Relaxed point defects in Ag2Te3S (P21/c)

Each is one defect in a periodic cell, named by the atoms that it adds and removes. Nearby atoms may have rearranged, and its site needn't be the most stable one. Unless it was free, the lattice is the bulk crystal's, which may come from another functional.

One interstitial Te atom (Ag16S8Te25, charge -1, atomic moments summing to 0.7 μB), relaxed in r2SCAN:
49
Lattice="8.1257 -7.2484 -0.0454 8.1257 7.2484 -0.0454 -0.2803 0 12.6674" pbc="T T T"
Te 5.949 -1.83 0.35
Te 8.294 5.838 0.428
Te 9.895 -1.427 0.524
Te 13.203 -1.49 0.552
Te 5.01 0.752 0.665
Ag 10.971 2.901 1.717
Ag 10.888 -4.659 1.941
Ag 7.228 -4.65 1.946
Ag 7.167 2.39 1.889
S 8.858 4.296 2.228
S 9.14 -2.865 2.36
Te 5.05 -2.982 2.685
Te 5.041 4.093 2.766
Te 10.9 0.669 3.51
S 15.247 0.763 3.755
Te 2.819 0.484 3.886
S 7.168 0.747 3.974
Ag 8.753 5.994 4.087
Ag 8.832 -1.22 4.249
Ag 13.173 -0.705 4.349
Ag 5.201 -0.824 4.478
Te 7.4 -5.144 5.776
Te 10.574 2.131 5.801
Te 7.613 2.198 5.827
Te 10.325 -5.049 5.868
Te 13.564 -2.113 6.696
Te 5.484 -2.197 6.841
Te 8.38 5.134 6.775
Te 8.429 -2.189 6.856
Ag 10.888 0.731 8.159
Ag 2.622 0.841 8.231
Ag 7.18 1.235 8.416
Ag 7.033 -6.027 8.499
S 8.833 -0.755 8.741
S 0.626 -0.705 8.733
Te 4.968 -0.454 8.887
Te 13.107 -0.714 9.001
Te 10.734 3.147 9.739
Te 10.813 -4.377 10.101
S 6.915 -4.147 10.181
S 6.967 2.833 10.369
Ag 4.8 -2.679 10.556
Ag 8.597 4.836 10.6
Ag 8.841 -2.434 10.715
Ag 4.92 4.35 10.897
Te 6.944 -5.703 12.049
Te 10.675 1.552 11.989
Te 7.673 1.268 12.075
Te 1.897 1.243 12.256

One interstitial S atom (Ag16S9Te24, charge +2), loosely relaxed in r2SCAN:
49
Lattice="8.1257 -7.2484 -0.0454 8.1257 7.2484 -0.0454 -0.2803 0 12.6674" pbc="T T T"
Te 8.794 -1.537 0.415
Te 5.864 -1.406 0.365
Te 14.332 -0.621 0.512
Te 8.934 5.679 0.555
Te 4.633 3.488 1.003
Ag 10.375 -4.946 1.839
Ag 10.965 2.858 1.796
Ag 7.004 2.342 1.862
S 9.111 -2.81 2.431
S 13.453 -1.845 2.375
S 8.808 4.169 2.379
Ag 7.383 -4.654 2.451
Te 5.142 -2.981 2.48
Te 2.82 0.38 3.739
Te 10.931 0.792 3.733
S 7.068 0.806 3.838
S 15.283 0.682 3.989
Ag 8.838 -1.034 4.234
Ag 8.763 5.91 4.228
Ag 5.22 -0.89 4.368
Ag 13.107 -0.307 4.938
Te 2.423 2.125 5.797
Te 7.393 2.155 5.8
Te 7.628 -5.112 5.903
Te 10.299 2.348 5.889
Te 5.63 -2.236 6.717
Te 8.543 -2.08 6.804
Te 8.301 5.039 6.844
Te 13.469 -2.131 6.918
Ag 2.755 0.651 8.07
Ag 10.821 0.949 8.203
Ag 7.168 -6.169 8.501
Ag 7.048 1.232 8.452
S 8.857 -0.641 8.693
S 0.738 -0.797 8.769
Te 5.039 -0.682 8.872
Te 13.031 -0.568 9.11
Te 11.165 -4.248 9.855
S 7.206 -4.251 10.107
Te 10.997 3.084 10.055
S 6.983 2.937 10.333
Ag 9.075 -2.437 10.434
Ag 8.778 4.733 10.58
Ag 5.169 -2.807 10.744
Ag 13.059 -2.506 11.175
Te 2.424 1.227 11.832
Te 7.691 -5.347 12.146
Te 7.6 1.375 12.055
Te 10.524 1.393 12.151

One interstitial S atom (Ag16S9Te24, charge -2), loosely relaxed in r2SCAN:
49
Lattice="8.1257 -7.2484 -0.0454 8.1257 7.2484 -0.0454 -0.2803 0 12.6674" pbc="T T T"
Te 5.937 -1.516 0.377
Te 8.249 5.825 0.44
Te 9.941 -1.455 0.497
Te 13.227 -1.523 0.551
S 4.956 0.688 0.568
Ag 10.876 2.906 1.708
Ag 7.167 -4.6 1.914
Ag 7.127 2.308 1.916
Ag 10.902 -4.665 1.998
S 9.118 -2.868 2.336
S 8.808 4.313 2.275
Te 4.987 -2.932 2.547
Te 5.047 4.089 2.777
Te 10.916 0.716 3.554
S 15.205 0.816 3.757
Te 2.837 0.437 3.871
S 7.153 0.693 3.944
Ag 8.7 6.036 4.096
Ag 8.888 -1.211 4.202
Ag 13.178 -0.757 4.322
Ag 5.205 -0.904 4.455
Te 7.437 -5.12 5.779
Te 10.375 -5.07 5.842
Te 7.531 2.171 5.797
Te 10.507 2.173 5.826
Te 13.493 -2.088 6.731
Te 5.541 -2.264 6.806
Te 8.49 -2.174 6.84
Te 8.312 5.133 6.768
Ag 2.616 0.82 8.209
Ag 10.864 0.815 8.196
Ag 7.13 1.195 8.38
Ag 7.017 -5.991 8.514
S 8.846 -0.754 8.749
S 0.592 -0.699 8.711
Te 4.944 -0.532 8.842
Te 13.081 -0.657 9.03
Te 10.788 3.194 9.842
Te 10.899 -4.475 10.134
S 6.956 -4.144 10.215
S 6.98 2.835 10.298
Ag 8.601 4.859 10.597
Ag 4.881 -2.653 10.69
Ag 8.93 -2.49 10.69
Ag 4.95 4.349 10.885
Te 10.536 1.518 12.019
Te 7.147 -5.725 12.084
Te 7.598 1.302 12.059
Te 2.124 1.165 12.334

One interstitial S atom (Ag16S9Te24, charge -1, atomic moments summing to 0.7 μB), loosely relaxed in r2SCAN:
49
Lattice="8.1257 -7.2484 -0.0454 8.1257 7.2484 -0.0454 -0.2803 0 12.6674" pbc="T T T"
Te 5.924 -1.535 0.362
Te 8.271 5.833 0.426
Te 9.865 -1.459 0.501
Te 13.227 -1.494 0.564
S 4.983 0.659 0.61
Ag 10.876 2.909 1.73
Ag 7.174 -4.593 1.949
Ag 7.086 2.326 1.895
Ag 10.922 -4.679 2.004
S 8.791 4.296 2.238
S 9.143 -2.884 2.351
Te 4.997 -2.927 2.548
Te 5.051 4.106 2.78
Te 10.928 0.712 3.556
S 15.203 0.813 3.761
Te 2.82 0.419 3.86
S 7.148 0.693 3.932
Ag 8.677 6.022 4.073
Ag 8.885 -1.206 4.209
Ag 13.182 -0.734 4.36
Ag 5.195 -0.884 4.475
Te 7.443 -5.127 5.787
Te 10.371 -5.073 5.824
Te 7.531 2.163 5.79
Te 10.49 2.176 5.814
Te 13.502 -2.098 6.742
Te 5.55 -2.262 6.818
Te 8.496 -2.173 6.844
Te 8.312 5.122 6.762
Ag 2.608 0.812 8.196
Ag 10.865 0.815 8.185
Ag 7.156 1.202 8.388
Ag 7.027 -6.01 8.53
S 8.853 -0.751 8.748
S 8.728 6.537 8.659
Te 4.958 -0.514 8.834
Te 13.078 -0.666 9.027
Te 10.774 3.182 9.829
Te 10.89 -4.463 10.118
S 6.966 -4.143 10.23
S 6.972 2.836 10.317
Ag 4.878 -2.665 10.635
Ag 8.594 4.856 10.588
Ag 8.926 -2.484 10.676
Ag 4.932 4.359 10.898
Te 10.554 1.521 12.021
Te 7.197 -5.697 12.099
Te 7.609 1.299 12.057
Te 2.107 1.192 12.324

Ag in place of one Te atom (Ag17S8Te23, charge +1), loosely relaxed in r2SCAN:
48
Lattice="8.1257 -7.2484 -0.0454 8.1257 7.2484 -0.0454 -0.2803 0 12.6674" pbc="T T T"
Te 13.92 -1.209 0.322
Te 8.365 -1.467 0.396
Te 5.427 -1.399 0.524
Te 8.743 5.861 0.502
Ag 10.889 2.597 1.783
Ag 10.922 -4.339 2.128
Ag 7.201 2.459 2.077
S 8.853 -2.945 2.268
S 8.983 4.285 2.312
Te 5.143 4.341 2.415
Ag 7.084 -4.624 2.617
Te 4.882 -3.015 2.641
Te 11.024 0.502 3.682
Te 2.859 0.622 3.722
S 7.125 0.664 3.844
S 15.256 0.583 3.944
Ag 8.868 -1.236 4.142
Ag 8.916 5.972 4.184
Ag 13.235 -0.985 4.426
Ag 5.115 -0.824 4.483
Te 10.45 2.225 5.717
Te 7.52 2.061 5.766
Te 7.553 -5.265 5.905
Te 2.371 2.047 5.996
Te 5.514 -2.302 6.749
Te 8.441 -2.328 6.681
Te 5.509 4.849 6.765
Te 8.439 5.009 6.794
Ag 10.991 1.028 8.085
Ag 2.753 0.579 8.29
Ag 7.043 1.136 8.351
Ag 7.1 -6.247 8.49
S 8.962 -0.783 8.512
S 8.816 6.373 8.735
Te 13.002 -0.739 8.816
Te 5.079 -0.801 8.991
Ag 10.623 -2.431 9.543
Te 10.84 2.949 10.08
S 6.953 2.871 10.197
S 6.983 -4.519 10.282
Ag 7.809 -2.095 10.315
Te 2.957 2.317 10.569
Ag 8.707 4.743 10.674
Ag 4.983 -2.963 10.949
Ag 5.001 4.392 10.89
Te 8.628 -5.327 11.843
Te 10.203 1.244 12.126
Te 7.281 1.457 12.129

Ag in place of one Te atom (Ag17S8Te23, charge -1), loosely relaxed in r2SCAN:
48
Lattice="8.1257 -7.2484 -0.0454 8.1257 7.2484 -0.0454 -0.2803 0 12.6674" pbc="T T T"
Te 13.738 -1.356 0.342
Te 5.799 -1.159 0.389
Te 8.567 5.684 0.354
Te 8.765 -1.378 0.521
Ag 11 2.745 1.749
Ag 10.949 -4.571 1.773
Ag 7.159 -4.797 2.02
S 8.968 -2.966 2.328
S 8.999 4.32 2.307
Te 5.096 -2.903 2.384
Te 4.917 4.372 2.542
Ag 7.13 2.761 2.696
Te 2.879 0.578 3.719
Te 10.992 0.723 3.733
S 15.235 0.72 3.829
S 7.131 0.611 3.902
Ag 8.971 -1.223 4.164
Ag 8.853 6.05 4.194
Ag 5.102 -0.941 4.404
Ag 13.191 -0.783 4.461
Te 7.508 -5.103 5.778
Te 10.469 -5.004 5.764
Te 7.415 1.922 5.916
Te 10.298 2.27 5.879
Te 5.499 -2.325 6.72
Te 13.565 -2.209 6.742
Te 8.479 -2.15 6.781
Te 8.38 5.03 6.78
Ag 2.634 0.859 8.147
Ag 10.783 0.94 8.216
Ag 7.082 -6.097 8.393
S 0.697 -0.765 8.686
S 8.834 -0.774 8.727
Te 4.831 -0.734 8.813
Te 13.019 -0.572 8.846
Ag 7.04 0.938 8.882
S 6.732 3.136 9.852
Te 10.828 -4.314 10.017
Te 11.084 3.008 10.122
S 7.049 -4.348 10.245
Ag 8.78 4.595 10.443
Ag 8.79 -2.457 10.644
Ag 5.146 -2.685 10.838
Ag 4.876 4.463 10.809
Ag 8.063 1.938 11.434
Te 7.337 -5.84 12.11
Te 10.492 1.186 12.194
Te 2.182 1.291 12.164

Ag in place of one Te atom (Ag17S8Te23, charge -3), loosely relaxed in r2SCAN:
48
Lattice="8.1257 -7.2484 -0.0454 8.1257 7.2484 -0.0454 -0.2803 0 12.6674" pbc="T T T"
Te 5.664 -1.362 0.362
Te 13.857 -1.174 0.403
Te 8.647 -1.512 0.462
Te 8.634 5.789 0.512
Ag 10.8 2.703 1.896
Ag 7.242 -4.882 2.014
Ag 10.696 -4.539 2.15
Ag 7.054 2.418 2.088
Te 5.045 -3.107 2.358
S 8.832 4.274 2.408
S 8.872 -2.825 2.46
Te 4.942 4.258 2.451
Te 2.845 0.379 3.661
S 7.041 0.612 3.921
Te 11.094 0.805 3.927
S 15.205 0.815 4.001
Ag 9.001 -1.037 4.342
Ag 8.692 6.066 4.266
Ag 5.189 -1.102 4.356
Ag 13.286 -0.957 4.365
Te 7.636 -4.799 5.806
Te 2.638 2.071 5.871
Te 7.239 2.071 5.853
Te 10.377 2.528 5.987
Te 5.045 -2.772 6.516
Te 8.32 5.026 6.844
Te 9.213 -2.175 6.938
Te 13.335 -2.237 6.867
Ag 7.172 -5.945 8.296
Ag 6.963 0.844 8.345
Ag 10.747 1.033 8.293
Ag 11.201 -3.428 8.485
Ag 2.712 0.954 8.505
Te 4.828 -0.952 8.631
S 0.641 -0.725 8.73
S 8.971 -0.731 8.897
Te 13.089 -0.395 8.883
S 6.975 2.814 10.141
S 7.064 -4.306 10.225
Te 10.885 3.1 10.227
Ag 8.62 4.771 10.536
Ag 9.176 -2.788 10.569
Ag 5.151 -2.758 10.71
Ag 12.962 -2.65 10.72
Te 3.003 2.459 10.908
Te 7.316 -5.85 12.128
Te 7.289 1.451 12.084
Te 10.248 1.347 12.205

Ag in place of one Te atom (Ag17S8Te23, charge -2, atomic moments summing to 0.7 μB), loosely relaxed in r2SCAN:
48
Lattice="8.1257 -7.2484 -0.0454 8.1257 7.2484 -0.0454 -0.2803 0 12.6674" pbc="T T T"
Te 13.824 -1.347 0.317
Te 5.677 -1.387 0.415
Te 8.629 -1.516 0.468
Te 8.595 5.738 0.458
Ag 10.861 2.735 1.855
Ag 7.259 -4.894 2.046
Ag 7.125 2.364 2.127
Ag 10.803 -4.461 2.284
Te 5.074 -3.114 2.421
S 8.859 4.288 2.379
S 8.898 -2.841 2.46
Te 5.041 4.301 2.521
Te 2.871 0.382 3.658
Te 11.062 0.805 3.897
S 7.043 0.612 3.96
S 15.238 0.812 4.016
Ag 9.002 -1.056 4.336
Ag 8.713 6.049 4.271
Ag 5.174 -1.083 4.425
Ag 13.277 -0.858 4.418
Te 7.636 -4.809 5.85
Te 2.642 2.09 5.83
Te 7.235 2.088 5.87
Te 10.425 2.509 5.971
Te 5.04 -2.754 6.586
Te 9.129 -2.175 6.924
Te 13.379 -2.228 6.859
Te 8.368 5.021 6.855
Ag 11.204 -3.418 8.324
Ag 10.795 1.013 8.278
Ag 7.188 -5.918 8.353
Ag 2.721 0.95 8.421
Ag 6.953 0.872 8.352
Te 4.842 -0.929 8.672
S 0.664 -0.708 8.728
S 8.968 -0.709 8.87
Te 13.129 -0.421 8.896
S 6.945 2.789 10.155
Te 10.854 3.093 10.201
S 7.005 -4.312 10.297
Ag 8.582 4.758 10.469
Ag 9.081 -2.681 10.559
Ag 4.827 4.471 10.646
Ag 5.081 -2.739 10.737
Te 2.873 2.53 10.764
Te 7.285 1.43 12.102
Te 7.214 -5.866 12.154
Te 10.234 1.351 12.193

Ag in place of one S atom (Ag17S7Te24, charge +1), relaxed in r2SCAN:
48
Lattice="8.1257 -7.2484 -0.0454 8.1257 7.2484 -0.0454 -0.2803 0 12.6674" pbc="T T T"
Te 5.795 -1.317 0.364
Te 8.729 -1.516 0.475
Te 13.768 -1.234 0.51
Te 8.582 5.842 0.502
Ag 10.766 2.628 1.589
Ag 10.981 -4.539 1.826
Ag 7.154 -4.791 2.168
Te 4.973 -3.062 2.318
S 8.977 -2.981 2.361
S 9.002 4.353 2.356
Te 5.023 4.296 2.587
Ag 7.252 2.674 2.679
Te 10.986 0.681 3.626
Te 2.963 0.582 3.737
S 15.27 0.663 3.907
S 7.111 0.607 4.005
Ag 8.944 -1.203 4.136
Ag 8.941 6.103 4.193
Ag 5.112 -1.069 4.338
Ag 13.218 -0.814 4.373
Te 7.583 -5.106 5.808
Te 2.421 2.236 5.836
Te 10.411 2.244 5.791
Te 7.467 1.977 5.963
Te 5.594 -2.395 6.68
Te 8.53 -2.174 6.763
Te 13.533 -2.236 6.78
Te 8.529 5.036 6.828
Ag 2.812 0.828 8.138
Ag 10.768 0.902 8.168
Ag 7.122 -6.081 8.388
S 8.939 -0.837 8.72
S 0.748 -0.684 8.689
Ag 7.059 0.883 8.701
Te 4.884 -0.872 8.818
Te 13.077 -0.527 8.875
Ag 6.929 3.689 8.889
Te 11.077 -4.331 10.039
Te 10.909 3.056 9.999
S 7.124 -4.351 10.219
Ag 8.952 -2.55 10.588
Ag 8.877 4.969 10.635
Ag 5.092 -2.874 10.826
Ag 13.065 -2.587 10.84
Te 6.839 2.265 11.215
Te 9.571 1.534 11.888
Te 7.511 -5.708 12.166
Te 2.31 1.3 12.219

Ag in place of one S atom (Ag17S7Te24, charge -1), loosely relaxed in r2SCAN:
48
Lattice="8.1257 -7.2484 -0.0454 8.1257 7.2484 -0.0454 -0.2803 0 12.6674" pbc="T T T"
Te 5.645 -1.452 0.347
Te 8.586 -1.502 0.451
Te 13.826 -1.23 0.518
Te 8.649 5.898 0.579
Ag 10.656 2.516 1.734
Ag 10.915 -4.534 1.851
Ag 7.115 -4.796 2.301
S 8.913 -2.96 2.333
Te 4.924 -3.055 2.428
Te 5.108 4.138 2.473
S 9.075 4.451 2.455
Ag 7.45 2.631 2.667
Te 11.064 0.449 3.6
Te 2.928 0.713 3.841
S 15.207 0.541 3.904
S 7.135 0.635 4.089
Ag 8.91 -1.225 4.22
Ag 5.074 -0.979 4.402
Ag 13.333 -1.128 4.462
Ag 8.988 6.116 4.474
Te 10.736 2.211 5.699
Te 7.35 -5.201 5.824
Te 10.448 -4.839 5.891
Te 7.519 2.244 5.905
Te 8.348 -2.287 6.746
Te 5.315 -2.34 6.782
Te 4.991 4.529 6.753
Te 9.219 5.006 6.977
Ag 10.747 0.842 8.07
Ag 2.873 1.039 8.234
Ag 7.035 -6.329 8.297
Ag 7.145 1.077 8.45
S 8.86 -0.845 8.616
Ag 7.114 3.917 8.635
Te 12.981 -0.71 8.683
S 0.939 -0.581 8.822
Te 4.98 -0.647 8.908
Te 10.894 2.992 9.907
S 7.078 -4.458 10.094
Te 11.067 -4.139 10.132
Ag 8.773 -2.506 10.52
Ag 5.066 -2.923 10.722
Ag 8.843 5 10.673
Ag 5.133 4.767 10.824
Te 6.9 2.388 11.034
Te 9.554 1.615 11.896
Te 7.472 -5.663 12.133
Te 2.271 1.367 12.207

Te in place of one Ag atom (Ag15S8Te25, charge +1), loosely relaxed in r2SCAN:
48
Lattice="8.1257 -7.2484 -0.0454 8.1257 7.2484 -0.0454 -0.2803 0 12.6674" pbc="T T T"
Te 8.677 -1.505 0.532
Te 5.717 -1.39 0.484
Te 14.004 -1.138 0.517
Te 8.729 5.757 0.52
Ag 11.074 -4.441 1.697
Ag 11.047 2.823 1.826
Ag 7.182 2.467 2.099
Ag 7.238 -4.769 2.161
S 9.037 -2.95 2.42
S 9 4.298 2.41
Te 5.121 4.353 2.486
Te 5.132 -2.987 2.627
Te 2.916 0.629 3.601
Te 10.953 0.671 3.664
S 7.1 0.723 3.93
S 15.292 0.711 3.896
Ag 8.88 -1.148 4.193
Ag 8.93 6.087 4.18
Ag 13.194 -0.742 4.31
Ag 5.104 -0.841 4.471
Te 10.389 2.339 5.746
Te 7.57 -5.104 5.822
Te 2.412 2.157 5.811
Te 7.441 2.188 5.8
Te 13.642 -2.089 6.608
Te 5.574 -2.275 6.759
Te 8.508 -2.16 6.802
Te 8.423 5.135 6.805
Ag 2.771 0.488 7.958
Ag 10.621 1.028 8.122
Ag 7.156 -6.02 8.445
Ag 7.094 1.145 8.376
S 8.844 -0.741 8.718
Te 12.954 -0.406 8.663
S 0.659 -0.752 8.811
Te 5.01 -0.702 8.943
Te 10.567 -4.45 9.659
Te 10.848 3.018 10.066
S 6.952 -4.365 10.325
S 6.959 2.761 10.342
Te 4.761 4.218 10.259
Ag 8.641 -2.421 10.576
Ag 8.663 4.738 10.59
Ag 4.962 -2.783 10.853
Te 2.213 1.413 12.098
Te 7.413 -5.749 12.245
Te 10.41 1.376 12.226
Te 7.505 1.342 12.268

Te in place of one Ag atom (Ag15S8Te25, charge +3), relaxed in r2SCAN:
48
Lattice="8.1257 -7.2484 -0.0454 8.1257 7.2484 -0.0454 -0.2803 0 12.6674" pbc="T T T"
Te 5.766 -1.44 0.438
Te 8.72 -1.568 0.503
Te 13.772 -1.56 0.496
Te 8.543 5.748 0.483
Ag 11.044 2.858 1.773
Ag 11.041 -4.487 1.859
Ag 7.228 -4.738 2.102
Ag 7.375 2.403 2.168
S 9.046 -2.949 2.441
S 9.014 4.346 2.355
Te 5.122 -2.942 2.597
Te 5.185 4.2 2.707
Te 10.888 0.715 3.631
Te 2.937 0.601 3.721
S 7.096 0.664 3.946
S 15.276 0.774 3.86
Ag 8.862 6.144 4.128
Ag 8.885 -1.172 4.219
Ag 13.195 -0.628 4.229
Ag 5.128 -0.877 4.525
Te 10.344 2.383 5.714
Te 7.555 -5.035 5.792
Te 7.425 2.149 5.79
Te 2.38 2.178 5.851
Te 13.529 -2.005 6.563
Te 5.593 -2.268 6.826
Te 8.517 -2.154 6.828
Te 8.33 5.155 6.763
Ag 2.734 0.496 7.99
Ag 10.475 1.113 8.13
Ag 7.232 -5.957 8.407
Ag 7.175 1.111 8.393
Te 12.947 -0.218 8.542
S 8.742 6.497 8.721
S 8.895 -0.771 8.759
Te 5.032 -0.655 8.941
Te 10.807 -4.546 9.935
Te 10.804 3.112 10.037
Te 5.006 4.441 10.124
S 7.048 -4.291 10.261
S 6.928 2.701 10.371
Ag 8.532 4.719 10.498
Ag 8.902 -2.512 10.57
Ag 5.001 -2.819 10.787
Te 10.446 1.416 12.144
Te 7.298 -5.726 12.165
Te 2.074 1.309 12.288
Te 7.544 1.275 12.307

Te in place of one Ag atom (Ag15S8Te25, charge -1), loosely relaxed in r2SCAN:
48
Lattice="8.1257 -7.2484 -0.0454 8.1257 7.2484 -0.0454 -0.2803 0 12.6674" pbc="T T T"
Te 13.886 -1.389 0.159
Te 8.314 -1.677 0.26
Te 5.119 -1.374 0.539
Te 8.803 5.735 0.508
Ag 10.922 -4.427 1.693
Ag 7.112 2.428 1.895
Ag 7.229 -4.791 1.977
Ag 10.999 2.752 2.143
S 8.95 -2.847 2.278
S 8.961 4.241 2.413
Te 5.065 4.295 2.374
Te 5.116 -3.049 2.713
Te 2.862 0.733 3.675
Te 11.03 0.467 3.77
S 15.298 0.706 3.795
S 7.106 0.764 3.847
Ag 8.943 6.085 4.129
Ag 8.784 -1.183 4.153
Ag 13.379 -0.942 4.273
Ag 5.071 -0.762 4.439
Te 7.538 2.183 5.733
Te 7.475 -5.145 5.779
Te 10.485 2.231 5.777
Te 10.413 -5.043 5.87
Te 8.343 -2.169 6.74
Te 5.651 4.957 6.658
Te 5.376 -2.158 6.782
Te 8.582 5.15 6.798
Ag 10.725 0.853 8.15
Ag 2.764 0.812 8.246
Ag 7 -6.114 8.402
Ag 7.219 1.174 8.35
S 8.824 -0.789 8.607
Te 13.027 -0.69 8.69
S 0.687 -0.723 8.795
Te 5.033 -0.6 9.001
Te 10.6 -4.007 9.99
Te 10.951 2.945 10.065
S 7.023 -4.358 10.196
S 7.029 2.885 10.211
Ag 4.98 4.318 10.574
Ag 8.806 4.735 10.589
Ag 5.132 -2.788 10.86
Te 10.696 -1.16 11.635
Te 2.221 1.447 12.046
Te 7.361 -5.782 12.073
Te 7.189 1.308 12.074
Te 10.239 1.59 12.326

Te in place of one Ag atom (Ag15S8Te25, charge +2, atomic moments summing to 0.7 μB), loosely relaxed in r2SCAN:
48
Lattice="8.1257 -7.2484 -0.0454 8.1257 7.2484 -0.0454 -0.2803 0 12.6674" pbc="T T T"
Te 13.751 -1.489 0.191
Te 5.736 -1.429 0.444
Te 8.68 -1.573 0.522
Te 8.575 5.723 0.484
Ag 11.007 2.794 1.847
Ag 10.847 -4.613 1.894
Ag 7.167 -4.782 2.081
Ag 7.256 2.412 2.122
Te 5.034 4.155 2.373
S 8.96 4.316 2.372
S 8.964 -2.963 2.465
Te 5.088 -2.952 2.594
Te 10.972 0.631 3.71
Te 2.938 0.613 3.85
S 7.116 0.684 3.946
S 15.275 0.713 3.852
Ag 13.299 -0.897 4.087
Ag 8.887 -1.167 4.237
Ag 8.921 6.106 4.157
Ag 5.161 -0.89 4.512
Te 10.387 2.384 5.719
Te 7.524 -5.059 5.762
Te 7.444 2.142 5.815
Te 10.454 -4.986 5.881
Te 13.604 -2.131 6.599
Te 5.528 -2.272 6.831
Te 8.458 -2.181 6.837
Te 8.435 5.155 6.785
Ag 2.685 0.788 8.208
Ag 10.292 1.134 8.174
Te 12.89 -0.036 8.252
Ag 7.244 -5.959 8.409
Ag 7.167 1.098 8.428
S 8.86 -0.837 8.791
S 0.66 -0.727 8.775
Te 4.971 -0.62 8.925
Te 5.331 4.895 9.996
Te 10.89 3.053 10.083
S 7.07 -4.271 10.237
Te 2.882 2.755 10.294
S 7.038 2.718 10.369
Ag 8.685 4.736 10.52
Ag 8.989 -2.588 10.625
Ag 5.05 -2.762 10.759
Te 7.194 -5.746 12.125
Te 10.439 1.386 12.193
Te 1.962 1.197 12.316
Te 7.522 1.284 12.268

Te in place of one S atom (Ag16S7Te25, charge -2), relaxed in r2SCAN:
48
Lattice="8.1257 -7.2484 -0.0454 8.1257 7.2484 -0.0454 -0.2803 0 12.6674" pbc="T T T"
Te 5.701 -1.353 0.408
Te 13.746 -1.346 0.436
Te 8.648 -1.492 0.478
Te 8.584 5.817 0.459
Ag 10.921 2.767 1.839
Ag 10.961 -4.564 1.85
Ag 7.219 -4.849 2.108
Ag 7.291 2.478 2.106
S 8.978 -2.945 2.359
S 8.988 4.438 2.386
Te 5.1 -3.019 2.479
Te 5.09 4.214 2.563
Te 10.999 0.628 3.7
Te 3.026 0.622 3.793
S 7.15 0.633 3.849
S 15.178 0.706 3.9
Ag 8.95 -1.233 4.321
Ag 8.965 6.275 4.27
Ag 13.216 -0.905 4.417
Ag 5.236 -0.992 4.461
Te 7.104 -4.831 5.733
Te 7.362 2.139 5.71
Te 10.463 2.367 5.766
Te 2.892 2.531 5.825
Te 4.973 -2.577 6.672
Te 8.91 -2.461 6.773
Te 5.442 4.968 6.805
Te 8.557 5.123 6.755
Ag 6.993 0.842 8.112
Ag 2.674 1.009 8.069
Ag 10.811 0.959 8.079
Ag 7.05 -6.007 8.214
S 8.921 -0.745 8.561
S 0.739 -0.598 8.636
Te 4.817 -0.698 8.727
Te 13.055 -0.518 8.798
Te 6.899 2.966 9.946
Te 10.798 -4.214 10.027
Te 10.925 3.049 10.028
S 6.993 -4.335 10.186
Ag 8.683 -2.361 10.466
Ag 8.862 4.939 10.475
Ag 5.071 -2.661 10.702
Ag 12.904 -2.554 10.734
Te 7.322 -5.739 12.102
Te 10.41 1.412 12.137
Te 2.154 1.394 12.18
Te 7.421 1.476 12.166

Te in place of one S atom (Ag16S7Te25, charge -4), loosely relaxed in r2SCAN:
48
Lattice="8.1257 -7.2484 -0.0454 8.1257 7.2484 -0.0454 -0.2803 0 12.6674" pbc="T T T"
Te 5.602 -1.33 0.421
Te 13.265 -1.036 0.383
Te 8.656 -1.448 0.479
Te 9.071 6.036 0.498
Ag 10.908 -4.603 1.795
Ag 10.94 2.705 1.826
Ag 7.251 -4.94 1.934
Ag 7.179 2.655 2.016
S 8.969 -2.962 2.326
S 9.054 4.394 2.341
Te 5.144 -3.117 2.445
Te 4.984 4.306 2.456
Te 2.998 0.576 3.776
S 7.123 0.693 3.78
Te 11.002 0.652 3.771
S 15.24 0.741 3.914
Ag 8.941 6.166 4.221
Ag 8.916 -1.221 4.277
Ag 13.271 -0.897 4.337
Ag 5.268 -1.015 4.374
Te 7.27 -4.8 5.733
Te 7.299 2.119 5.711
Te 2.846 2.434 5.836
Te 10.438 2.404 5.817
Te 5.03 -2.609 6.598
Te 13.523 -2.235 6.713
Te 8.997 -2.375 6.795
Te 8.489 5.114 6.772
Ag 2.67 0.996 8.145
Ag 10.75 0.999 8.134
Ag 6.97 0.858 8.175
Ag 7.086 -5.898 8.264
Te 4.81 -0.774 8.692
S 8.908 -0.752 8.652
S 0.711 -0.627 8.657
Te 13.066 -0.438 8.739
Te 6.879 3.027 9.973
Te 10.886 -4.221 10.065
Te 10.887 3.023 10.109
S 6.967 -4.348 10.3
Ag 8.749 -2.481 10.557
Ag 8.88 4.963 10.624
Ag 5.032 -2.681 10.728
Ag 12.945 -2.443 10.736
Te 7.056 -6.049 12.079
Te 2.653 1.205 12.195
Te 10.444 1.276 12.171
Te 7.255 1.467 12.177

S in place of one Ag atom (Ag15S9Te24, charge +1), loosely relaxed in r2SCAN:
48
Lattice="8.1257 -7.2484 -0.0454 8.1257 7.2484 -0.0454 -0.2803 0 12.6674" pbc="T T T"
Te 5.739 -1.423 0.43
Te 13.912 -1.167 0.385
Te 8.674 -1.547 0.465
Te 8.694 5.732 0.464
Ag 11.004 -4.511 1.836
Ag 11.027 2.754 1.788
Ag 7.208 2.419 2.022
Ag 7.212 -4.814 2.129
S 8.982 4.283 2.344
S 9.002 -2.97 2.38
Te 5.111 4.284 2.393
Te 5.107 -3.007 2.556
Te 2.922 0.604 3.73
Te 11.01 0.613 3.693
S 15.259 0.641 3.867
S 7.12 0.683 3.859
Ag 8.897 -1.185 4.167
Ag 8.924 6.047 4.161
Ag 5.139 -0.895 4.44
Ag 13.228 -0.914 4.396
Te 10.385 2.3 5.738
Te 7.509 -5.131 5.776
Te 7.452 2.086 5.776
Te 2.325 2.183 5.865
Te 5.508 -2.254 6.776
Te 8.448 -2.195 6.76
Te 5.513 5.003 6.837
Te 8.427 5.069 6.778
Ag 2.695 0.699 8.14
Ag 10.496 1.018 8.148
Ag 7.309 -6.025 8.411
Ag 7.185 1.141 8.464
S 8.851 -0.826 8.692
Te 12.961 -0.333 8.716
S 8.825 6.449 8.721
Te 4.992 -0.645 8.905
Te 10.981 -4.441 10.023
Te 10.895 2.985 10.071
S 7.066 -4.321 10.223
S 6.931 2.833 10.28
Ag 8.951 -2.55 10.55
Ag 8.644 4.683 10.517
S 12.567 -1.767 10.61
Ag 5.027 -2.783 10.765
Te 7.377 -5.718 12.141
Te 7.394 1.407 12.121
Te 2.201 1.349 12.194
Te 10.333 1.342 12.173
